Relaxed surfaces of Mg6GeO8 (Fm-3m)

Miller indices refer to the conventional cell with roughly a = 8.5 Å. A slab's termination, or an adsorbate's site, needn't be the most stable one. Unless it was free, the lattice is the bulk crystal's, which may come from another functional.

A (100) slab (3 Ge, 18 Mg and 24 O atoms), relaxed in r2SCAN with the first 15 atoms held:
45
Lattice="5.9279 0 0 0 5.9279 0 0 0 24.994" pbc="T T F"
O 2.964 2.964 11.352
O 2.964 0 11.546
Mg 1.482 1.482 11.546
Mg 4.446 1.482 11.546
O 0 2.964 11.546
Mg 1.482 4.446 11.546
Mg 4.446 4.446 11.546
O 0 0 11.741
Ge 0 0 13.642
Mg 2.964 0 13.642
O 1.344 1.344 13.642
O 4.584 1.344 13.642
Mg 0 2.964 13.642
O 1.344 4.584 13.642
O 4.584 4.584 13.642
O 0 0 7.09
O 2.964 0 7.371
Mg 1.422 1.422 7.397
Mg 4.506 1.422 7.397
O 0 2.964 7.371
Mg 1.422 4.506 7.397
Mg 4.506 4.506 7.397
O 2.964 2.964 7.47
Mg 2.964 0 9.449
Mg 0 2.964 9.449
Ge 2.964 2.964 9.43
O 1.619 1.619 9.452
O 4.309 1.619 9.452
O 1.619 4.309 9.452
O 4.309 4.309 9.452
O 0 0 15.561
O 2.964 0 15.748
Mg 1.475 1.475 15.741
Mg 4.453 1.475 15.741
O 0 2.964 15.748
Mg 1.475 4.453 15.741
Mg 4.453 4.453 15.741
O 2.964 2.964 15.831
Ge 2.964 2.964 17.687
Mg 2.964 0 17.877
O 1.655 1.655 17.859
O 4.272 1.655 17.859
Mg 0 2.964 17.877
O 1.655 4.272 17.859
O 4.272 4.272 17.859

A (100) slab (5 Ge, 30 Mg and 40 O atoms), relaxed in r2SCAN with the first 30 atoms held:
75
Lattice="5.9279 0 0 0 5.9279 0 0 0 33.3773" pbc="T T F"
Ge 0 0 13.642
Mg 2.964 0 13.642
O 1.344 1.344 13.642
O 4.584 1.344 13.642
Mg 0 2.964 13.642
O 1.344 4.584 13.642
O 4.584 4.584 13.642
O 0 0 15.543
O 2.964 0 15.738
Mg 1.482 1.482 15.738
Mg 4.446 1.482 15.738
O 0 2.964 15.738
Mg 1.482 4.446 15.738
Mg 4.446 4.446 15.738
O 2.964 2.964 15.933
Mg 2.964 0 17.834
O 1.62 1.62 17.834
O 4.308 1.62 17.834
Mg 0 2.964 17.834
Ge 2.964 2.964 17.834
O 1.62 4.308 17.834
O 4.308 4.308 17.834
O 2.964 2.964 19.735
O 2.964 0 19.93
Mg 1.482 1.482 19.93
Mg 4.446 1.482 19.93
O 0 2.964 19.93
Mg 1.482 4.446 19.93
Mg 4.446 4.446 19.93
O 0 0 20.125
O 0 0 7.088
O 2.964 0 7.369
Mg 1.422 1.422 7.394
Mg 4.506 1.422 7.394
O 0 2.964 7.369
Mg 1.422 4.506 7.394
Mg 4.506 4.506 7.394
O 2.964 2.964 7.466
Mg 2.964 0 9.448
Mg 0 2.964 9.448
Ge 2.964 2.964 9.424
O 1.619 1.619 9.45
O 4.308 1.619 9.45
O 1.619 4.308 9.45
O 4.308 4.308 9.45
O 2.964 2.964 11.347
O 2.964 0 11.545
Mg 1.484 1.484 11.546
Mg 4.443 1.484 11.546
O 0 2.964 11.545
Mg 1.484 4.443 11.546
Mg 4.443 4.443 11.546
O 0 0 11.73
Ge 0 0 22.027
Mg 2.964 0 22.033
O 1.346 1.346 22.031
O 4.582 1.346 22.031
Mg 0 2.964 22.033
O 1.346 4.582 22.031
O 4.582 4.582 22.031
O 0 0 23.945
O 2.964 0 24.136
Mg 1.476 1.476 24.128
Mg 4.452 1.476 24.128
O 0 2.964 24.136
Mg 1.476 4.452 24.128
Mg 4.452 4.452 24.128
O 2.964 2.964 24.219
Ge 2.964 2.964 26.074
O 1.655 1.655 26.246
O 4.273 1.655 26.246
O 1.655 4.273 26.246
O 4.273 4.273 26.246
Mg 2.964 0 26.264
Mg 0 2.964 26.264

A (211) slab (6 Ge, 36 Mg and 48 O atoms), relaxed in r2SCAN:
90
Lattice="5.9299 0 0 0 14.5253 0 0 0 24.591" pbc="T T F"
O 1.542 8.623 7.139
O 4.616 8.907 7.158
Mg 4.562 4.958 7.382
Mg 4.055 12.795 7.61
O 3.045 0.025 7.776
Ge 0.176 9.45 7.869
Mg 2.993 9.745 7.927
O 3.071 5.886 8.102
O 5.901 6.02 8.061
O 5.737 13.548 8.184
Mg 2.899 2.201 8.323
Mg 1.546 7.1 8.463
O 1.168 10.79 8.582
O 4.333 3.557 8.75
O 4.209 11.168 8.679
Mg 4.509 7.304 8.771
Mg 1.423 14.366 8.945
O 1.664 3.575 9.014
Mg 4.501 0.17 9.191
O 5.907 8.602 9.495
O 2.988 8.492 9.605
Mg 5.847 12.089 9.585
Mg 0.1 4.822 9.678
Ge 2.953 4.799 9.66
O 0.06 1.166 10.019
O 3.018 1.266 10.026
O 1.658 5.899 10.426
O 4.338 5.854 10.432
Mg 1.461 9.66 10.447
Mg 4.394 9.78 10.412
O 1.356 13.437 10.73
Mg 1.516 2.415 10.763
Mg 4.491 2.446 10.783
O 4.563 13.486 10.795
O 3.026 3.754 11.3
Mg 2.976 7.259 11.26
O 5.905 10.907 11.317
O 0.036 3.639 11.494
O 2.955 10.819 11.512
Ge 0.02 0.002 11.581
Mg 2.959 0.03 11.629
O 1.649 8.565 12.219
O 4.315 8.594 12.214
Mg 1.53 4.827 12.308
Mg 4.495 4.857 12.283
Mg 1.471 12.088 12.272
Mg 4.436 12.121 12.319
O 1.35 1.089 12.377
O 4.614 1.119 12.372
Ge 2.985 9.682 13.01
Mg 5.924 9.654 12.962
O 3.001 6.044 13.097
O 5.92 13.39 13.079
Mg 0.011 2.424 13.331
O 0.061 5.93 13.291
O 2.94 13.302 13.274
Mg 1.526 7.238 13.808
Mg 4.481 7.268 13.828
O 1.598 10.723 13.796
O 4.32 10.772 13.861
Mg 4.426 0.024 14.144
O 1.373 3.829 14.159
O 4.623 3.785 14.165
Mg 1.429 14.428 14.178
O 0.053 8.418 14.565
O 3.025 8.518 14.572
Mg 3.065 4.862 14.913
Ge 5.918 4.885 14.931
O 0.023 1.192 14.986
Mg 2.882 12.12 15.006
O 2.942 1.081 15.096
Mg 1.536 9.513 15.4
O 4.629 6.109 15.576
Mg 4.388 9.843 15.646
Mg 1.544 2.38 15.82
O 1.368 6.126 15.841
O 1.244 13.04 15.912
O 4.133 13.419 16.009
Mg 4.511 2.583 16.128
Mg 5.864 7.482 16.268
O 2.772 10.661 16.406
O 2.936 3.664 16.53
O 0.107 3.797 16.489
Ge 3.141 0.233 16.722
Mg 0.028 14.463 16.664
O 0.08 9.659 16.815
Mg 1.091 11.414 16.981
Mg 1.597 4.726 17.209
O 1.651 0.777 17.433
O 4.507 1.06 17.452
